Relaxed structures: Fm-3m CaSe(100) on P4/nmm LaSF(001)

1 cell of CaSe(100) on 1 of LaSF(001), with [01-1] along [100]; the film is strained by −3.5% and −3.5% in the plane and +1.2% along its normal. The learned potential PET-MAD placed the film on the substrate, for up to three pairs of terminations. DFT then relaxed up to 6 Å on each side of the interface, with the rest of the substrate held and the rest of the film rigid, and the same atoms of each slab alone.

The interface (7 Ca, 6 F, 6 La, 6 S and 7 Se atoms), relaxed in r2SCAN+rVV10:
32
Lattice="4.0386 0 0 0 4.0386 0 0 0 53.76" pbc="T T F"
S 2.022 0.001 7.165
La 0.004 2.014 8.06
F 2.022 2.016 9.676
F 0.006 4.034 9.678
La 2.022 4.037 11.282
S 0 2.019 12.105
S 2.019 0 14.211
La 0 2.019 15.033
F 0 0 16.624
F 2.019 2.019 16.624
La 2.019 0 18.216
S 0 2.019 19.038
S 2.019 0 21.143
La 0.001 2.019 21.968
F 0.002 0 23.559
F 2.022 2.019 23.559
La 2.023 0 25.165
S 0.004 2.019 25.913
Se 2.025 0 28.508
Ca 0.006 2.019 28.64
Ca 2.027 0 31.551
Se 0.008 2.019 31.59
Se 2.028 0 34.559
Ca 0.009 2.019 34.559
Ca 2.028 0 37.556
Se 0.009 2.019 37.556
Se 2.028 0 40.552
Ca 0.009 2.019 40.552
Se 0.009 2.02 43.518
Ca 2.029 0.001 43.558
Ca 0.01 2.019 46.447
Se 2.03 0 46.574

The strained slab of Fm-3m CaSe(100) alone (7 Ca and 7 Se atoms), relaxed in r2SCAN+rVV10:
14
Lattice="4.0386 0 0 0 4.0386 0 0 0 32" pbc="T T F"
Se 2.036 0.003 6.985
Ca 0.017 2.023 7.111
Ca 2.035 0.003 9.992
Se 0.016 2.023 10.037
Se 2.037 0.005 13
Ca 0.018 2.024 13
Ca 2.037 0.005 15.996
Se 0.018 2.024 15.996
Se 2.037 0.005 18.992
Ca 0.018 2.024 18.992
Ca 2.038 0.005 21.999
Se 0.018 2.024 21.959
Ca 0.019 2.024 24.887
Se 2.039 0.004 25.015
